Relaxed point defects in GaScO3 (C2/m)

Each is one defect in a periodic cell, named by the atoms that it adds and removes. Nearby atoms may have rearranged, and its site needn't be the most stable one. Unless it was free, the lattice is the bulk crystal's, which may come from another functional.

One O vacancy (Ga20O59Sc20), relaxed in HSE06:
99
Lattice="5.1282 -7.9193 5.818 5.1282 7.9193 5.818 -2.5566 0 11.6154" pbc="T T T"
O 1.474 0 3.309
Sc 3.517 0 4
Ga 0.135 0 4.593
O 3.245 -4.748 5.257
O 3.247 -1.585 5.258
O 3.247 1.585 5.258
O 3.245 4.748 5.257
O 0.576 0 6.369
Ga 3.697 -4.75 7.034
Ga 3.7 -1.586 7.03
Ga 3.7 1.587 7.03
Ga 3.697 4.75 7.034
O 4.659 -6.325 7.302
O 4.642 -3.168 7.304
O 4.641 0 7.298
O 4.642 3.168 7.304
O 4.659 6.325 7.302
Sc 6.708 -3.166 7.631
Sc 0.286 -1.591 7.615
Sc 6.708 0 7.637
Sc 0.286 1.592 7.615
Sc 6.708 3.167 7.631
O 2.351 -4.761 8.32
O 2.346 -1.589 8.304
O 2.346 1.59 8.304
O 2.351 4.761 8.32
O 6.614 -4.748 9.127
O 6.607 -1.581 9.134
O 0.186 0 9.105
O 6.607 1.582 9.134
O 6.614 4.749 9.127
Sc 2.252 -3.15 9.822
Sc 2.239 0 9.791
Sc 2.252 3.15 9.822
O 4.332 -6.329 10.147
O 4.323 -3.164 10.14
O 4.309 0 10.149
O 4.323 3.164 10.14
O 4.332 6.329 10.147
Ga 5.271 -4.742 10.411
Ga 5.252 -1.579 10.41
Ga -1.146 0 10.401
Ga 5.252 1.58 10.41
Ga 5.271 4.742 10.411
O 1.972 -4.736 11.075
O 1.976 -1.566 11.06
O 8.377 0 11.081
O 1.976 1.566 11.06
O 1.972 4.736 11.075
O 5.701 -4.731 12.191
O 5.684 -1.55 12.196
O -0.689 0 12.173
O 5.684 1.55 12.196
O 5.701 4.731 12.191
Ga 2.435 -4.682 12.849
Ga 2.484 -1.364 12.848
Ga 8.889 0 12.839
Ga 2.484 1.364 12.848
Ga 2.435 4.682 12.849
O 3.35 -6.307 13.106
O 3.348 -3.071 13.11
O 3.348 3.071 13.11
O 3.35 6.307 13.106
Sc 5.398 -3.156 13.45
Sc -0.949 -1.588 13.426
Sc -0.949 1.588 13.426
Sc 5.398 3.156 13.45
Sc 5.597 0 13.479
O 1.081 -4.746 14.125
O 1.082 -1.569 14.128
O 7.528 0 14.132
O 1.082 1.569 14.128
O 1.081 4.746 14.125
O 5.321 -4.746 14.935
O 5.343 -1.56 14.939
O 5.343 1.561 14.939
O 5.321 4.746 14.935
Sc 0.99 -3.159 15.605
Sc 0.99 3.159 15.605
Sc 7.407 -1.606 15.663
Sc 7.407 1.606 15.663
O 3.057 0 15.866
O 3.043 -6.335 15.955
O 3.052 -3.167 15.95
O 3.052 3.167 15.95
O 3.043 6.336 15.955
Ga 3.982 -4.753 16.226
Ga 3.982 -1.58 16.214
Ga 3.982 1.581 16.214
Ga 3.982 4.754 16.226
O 7.114 0 16.886
O 4.445 -4.743 17.995
O 4.43 -1.575 17.988
O 4.43 1.575 17.988
O 4.445 4.744 17.995
Ga 7.561 0 18.666
O 6.208 0 19.943
Sc 6.108 -1.589 21.438
Sc 6.108 1.589 21.438
